Relaxed structures: P63/mmc MoSe2(0001) on P4mm PbTiO3(100)

5 cells of MoSe2(0001) on 3 of PbTiO3(100), with [1-100] along [011]; the film is strained by +4.5% and −2.6% in the plane and −0.1% along its normal. The learned potential PET-MAD placed the film on the substrate, for up to three pairs of terminations. DFT then relaxed up to 6 Å on each side of the interface, with the rest of the substrate held and the rest of the film rigid, and the same atoms of each slab alone.

The interface (20 Mo, 45 O, 15 Pb, 40 Se and 15 Ti atoms), relaxed in r2SCAN+rVV10:
135
Lattice="3.8953 4.1329 0 -7.7907 4.1329 0 0 0 57.6" pbc="T T F"
O -1.95 2.581 7.133
O 1.945 2.581 7.133
Pb -3.886 3.959 7.144
Pb 0.01 3.959 7.144
O -1.95 6.714 7.133
Pb -3.886 8.092 7.144
Ti -1.944 2.214 8.98
Ti 1.952 2.214 8.98
O -3.898 2.578 9.012
O -0.002 2.579 9.012
O -5.849 4.572 8.993
O -1.954 4.572 8.993
O 1.941 4.572 8.993
Ti -1.944 6.347 8.98
O -3.898 6.712 9.012
O -1.951 2.558 10.985
O 1.944 2.558 10.985
Pb -3.887 4.118 11.008
Pb 0.008 4.118 11.008
O -1.951 6.691 10.985
Pb -3.887 8.251 11.008
Ti -1.948 2.231 12.918
Ti 1.948 2.231 12.918
O -3.895 2.542 12.918
O 0 2.542 12.918
O -5.843 4.576 12.918
O -1.948 4.576 12.918
O 1.948 4.576 12.918
Ti -1.948 6.364 12.918
O -3.895 6.676 12.918
Pb 0 0.016 14.866
O -1.948 2.542 14.866
O 1.948 2.542 14.866
Pb -3.895 4.149 14.866
Pb 0 4.149 14.866
O -1.948 6.676 14.866
Ti -1.948 2.231 16.814
Ti 1.948 2.231 16.814
O -3.895 2.542 16.814
O 0 2.542 16.814
O -5.843 4.576 16.814
O -1.948 4.576 16.814
O 1.948 4.576 16.814
Ti -1.948 6.364 16.814
O -3.895 6.676 16.814
Pb 0 0.016 18.762
O -1.948 2.542 18.762
O 1.948 2.542 18.762
Pb -3.895 4.149 18.762
Pb 0 4.149 18.762
O -1.948 6.676 18.762
Ti -1.954 2.229 20.676
Ti 1.944 2.223 20.68
O -3.896 2.542 20.696
O -0.004 2.542 20.705
O -5.845 4.588 20.7
O -1.949 4.593 20.706
O 1.947 4.593 20.706
Ti -1.942 6.361 20.674
O -3.894 6.679 20.714
O -1.961 2.52 22.668
O 1.937 2.52 22.656
O -1.931 6.661 22.666
Pb -0.012 0.068 22.751
Pb -3.882 4.226 22.817
Pb -0.006 4.202 22.784
Ti -1.946 2.217 24.483
Ti 1.942 2.24 24.488
O 1.934 4.586 24.532
Ti -1.951 6.396 24.478
O -0.011 2.523 24.618
O -5.844 4.607 24.56
O -1.952 4.63 24.558
O -3.906 6.642 24.598
O -3.888 2.531 24.664
Se 1.928 2.501 27.433
Se -3.535 4.147 27.443
Se -0.421 4.969 27.447
Se -2.728 7.427 27.437
Se -1.228 1.691 27.45
Mo 0.623 1.09 29.056
Mo -4.815 2.744 29.1
Mo -1.718 3.588 29.101
Mo 1.396 4.404 29.084
Mo -4.042 6.045 29.081
Se -1.19 1.662 30.72
Se 1.914 2.484 30.71
Se -3.536 4.155 30.746
Se -0.411 4.973 30.747
Se -2.759 7.46 30.72
Se 0.633 1.046 33.945
Se -4.82 2.699 33.945
Se -1.704 3.525 33.945
Se 1.412 4.352 33.945
Se -4.041 6.005 33.945
Mo -1.19 1.619 35.596
Mo 1.927 2.445 35.596
Mo -3.527 4.099 35.596
Mo -0.411 4.925 35.596
Mo -2.748 7.405 35.596
Se 0.634 1.046 37.248
Se -4.82 2.699 37.248
Se -1.704 3.526 37.248
Se 1.413 4.352 37.248
Se -4.041 6.005 37.248
Se -1.192 1.621 40.506
Se 1.925 2.447 40.506
Se -3.529 4.101 40.506
Se -0.413 4.927 40.506
Se -2.75 7.407 40.506
Mo 0.631 1.047 42.155
Mo -4.823 2.7 42.155
Mo -1.706 3.527 42.155
Mo 1.41 4.353 42.155
Mo -4.043 6.006 42.155
Se -1.193 1.621 43.804
Se 1.923 2.448 43.804
Se -3.531 4.101 43.804
Se -0.414 4.928 43.804
Se -2.752 7.407 43.804
Se 0.642 1.014 47.091
Se -4.812 2.667 47.091
Se -1.695 3.494 47.091
Se 1.421 4.321 47.091
Se -4.032 5.974 47.091
Mo -1.182 1.588 48.731
Mo 1.935 2.415 48.731
Mo -3.519 4.068 48.731
Mo -0.403 4.894 48.731
Mo -2.74 7.374 48.731
Se 0.64 1.014 50.377
Se -4.814 2.668 50.377
Se -1.697 3.494 50.377
Se 1.419 4.321 50.377
Se -4.035 5.974 50.377

The strained slab of P63/mmc MoSe2(0001) alone (20 Mo and 40 Se atoms), relaxed in r2SCAN+rVV10:
60
Lattice="3.8953 4.1329 0 -7.7907 4.1329 0 0 0 38.4" pbc="T T F"
Se -1.214 1.671 7.713
Se 1.901 2.498 7.713
Se -3.552 4.151 7.713
Se -0.435 4.978 7.713
Se -2.773 7.458 7.713
Mo 0.607 1.098 9.358
Mo -4.846 2.751 9.358
Mo -1.73 3.578 9.358
Mo 1.387 4.405 9.358
Mo -4.067 6.058 9.358
Se -1.214 1.671 11.003
Se 1.902 2.498 11.003
Se -3.551 4.151 11.003
Se -0.435 4.977 11.003
Se -2.773 7.457 11.003
Se 0.622 1.049 14.277
Se -4.831 2.702 14.277
Se -1.715 3.529 14.277
Se 1.401 4.356 14.277
Se -4.052 6.009 14.277
Mo -1.201 1.623 15.928
Mo 1.916 2.449 15.928
Mo -3.538 4.102 15.928
Mo -0.422 4.929 15.928
Mo -2.759 7.409 15.928
Se 0.623 1.05 17.579
Se -4.831 2.703 17.579
Se -1.715 3.529 17.579
Se 1.402 4.356 17.579
Se -4.052 6.009 17.579
Se -1.203 1.625 20.837
Se 1.913 2.451 20.837
Se -3.54 4.104 20.837
Se -0.424 4.931 20.837
Se -2.761 7.411 20.837
Mo 0.62 1.051 22.486
Mo -4.834 2.704 22.486
Mo -1.717 3.53 22.486
Mo 1.399 4.357 22.486
Mo -4.055 6.01 22.486
Se -1.205 1.625 24.136
Se 1.912 2.451 24.136
Se -3.542 4.105 24.136
Se -0.425 4.931 24.136
Se -2.763 7.411 24.136
Se 0.631 1.018 27.422
Se -4.823 2.671 27.422
Se -1.706 3.498 27.422
Se 1.41 4.324 27.422
Se -4.044 5.977 27.422
Mo -1.193 1.592 29.062
Mo 1.923 2.418 29.062
Mo -3.53 4.072 29.062
Mo -0.414 4.898 29.062
Mo -2.751 7.378 29.062
Se 0.629 1.018 30.708
Se -4.825 2.671 30.708
Se -1.708 3.498 30.708
Se 1.408 4.325 30.708
Se -4.046 5.978 30.708

The interface (20 Mo, 45 O, 15 Pb, 40 Se and 15 Ti atoms), relaxed in r2SCAN+rVV10:
135
Lattice="3.8953 4.1329 0 -7.7907 4.1329 0 0 0 57.6" pbc="T T F"
O -3.892 2.51 6.927
O 0.003 2.51 6.927
O -3.892 6.643 6.927
O -5.842 4.601 7.037
O -1.947 4.601 7.037
O 1.948 4.601 7.037
Ti -1.95 2.236 7.116
Ti 1.946 2.236 7.116
Ti -1.95 6.369 7.116
Pb 0 0.076 8.78
Pb -3.896 4.209 8.78
Pb 0 4.209 8.78
O -1.948 2.512 8.925
O 1.948 2.512 8.925
O -1.948 6.645 8.925
Ti -1.954 2.227 10.911
Ti 1.941 2.227 10.911
O -3.894 2.549 10.888
O 0.001 2.549 10.888
O -5.844 4.594 10.891
O -1.949 4.594 10.891
O 1.946 4.594 10.891
Ti -1.954 6.36 10.911
O -3.894 6.682 10.888
Pb 0 0.016 12.825
O -1.948 2.542 12.825
O 1.948 2.542 12.825
Pb -3.895 4.149 12.825
Pb 0 4.149 12.825
O -1.948 6.676 12.825
Ti -1.948 2.231 14.772
Ti 1.948 2.231 14.772
O -3.895 2.542 14.772
O 0 2.542 14.772
O -5.843 4.576 14.772
O -1.948 4.576 14.772
O 1.948 4.576 14.772
Ti -1.948 6.364 14.772
O -3.895 6.676 14.772
Pb 0 0.016 16.72
O -1.948 2.542 16.72
O 1.948 2.542 16.72
Pb -3.895 4.149 16.72
Pb 0 4.149 16.72
O -1.948 6.676 16.72
Ti -1.948 2.231 18.668
Ti 1.948 2.231 18.668
O -3.895 2.542 18.668
O 0 2.542 18.668
O -5.843 4.576 18.668
O -1.948 4.576 18.668
O 1.948 4.576 18.668
Ti -1.948 6.364 18.668
O -3.895 6.676 18.668
O -1.947 2.554 20.603
O 1.948 2.553 20.604
Pb -3.892 4.127 20.579
Pb 0 4.125 20.58
O -1.947 6.688 20.602
Pb -3.893 8.258 20.581
Ti -1.946 2.214 22.605
Ti 1.948 2.214 22.603
O -3.892 2.575 22.566
O 0 2.562 22.568
O -5.841 4.565 22.595
O -1.939 4.571 22.602
O 1.939 4.564 22.602
Ti -1.942 6.356 22.605
O -3.894 6.701 22.571
Pb -3.88 3.996 24.424
Pb 0.007 3.984 24.424
Pb -3.896 8.097 24.445
O -1.95 2.575 24.456
O 1.948 2.575 24.457
O -1.941 6.716 24.456
Se 0.835 1.542 27.63
Se -4.619 3.178 27.647
Se -1.507 4.014 27.64
Se 1.619 4.84 27.63
Se -3.844 6.492 27.63
Mo -0.987 2.107 29.278
Mo 2.129 2.935 29.278
Mo -6.445 3.763 29.276
Mo -3.326 4.589 29.283
Mo -0.205 5.408 29.282
Se 0.835 1.535 30.922
Se -4.622 3.186 30.923
Se -1.503 4.012 30.926
Se 1.617 4.839 30.925
Se -3.841 6.496 30.923
Se -0.983 2.163 34.162
Se 2.133 2.99 34.162
Se -6.436 3.816 34.162
Se -3.32 4.643 34.162
Se -0.204 5.469 34.162
Mo 0.84 1.59 35.813
Mo -4.614 3.243 35.813
Mo -1.497 4.069 35.813
Mo 1.619 4.896 35.813
Mo -3.835 6.549 35.813
Se -0.983 2.163 37.464
Se 2.133 2.989 37.464
Se -6.437 3.816 37.464
Se -3.321 4.643 37.464
Se -0.204 5.469 37.464
Se 0.842 1.588 40.722
Se -4.612 3.241 40.722
Se -1.495 4.068 40.722
Se 1.621 4.894 40.722
Se -3.832 6.547 40.722
Mo -0.981 2.162 42.371
Mo 2.136 2.988 42.371
Mo -6.434 3.815 42.371
Mo -3.318 4.641 42.371
Mo -0.202 5.468 42.371
Se 0.844 1.587 44.021
Se -4.61 3.24 44.021
Se -1.494 4.067 44.021
Se 1.623 4.894 44.021
Se -3.831 6.547 44.021
Se -0.992 2.194 47.307
Se 2.125 3.021 47.307
Se -6.445 3.848 47.307
Se -3.329 4.674 47.307
Se -0.213 5.501 47.307
Mo 0.832 1.621 48.948
Mo -4.622 3.274 48.948
Mo -1.505 4.1 48.948
Mo 1.611 4.927 48.948
Mo -3.843 6.58 48.948
Se -0.99 2.194 50.593
Se 2.127 3.021 50.593
Se -6.443 3.847 50.593
Se -3.327 4.674 50.593
Se -0.211 5.5 50.593
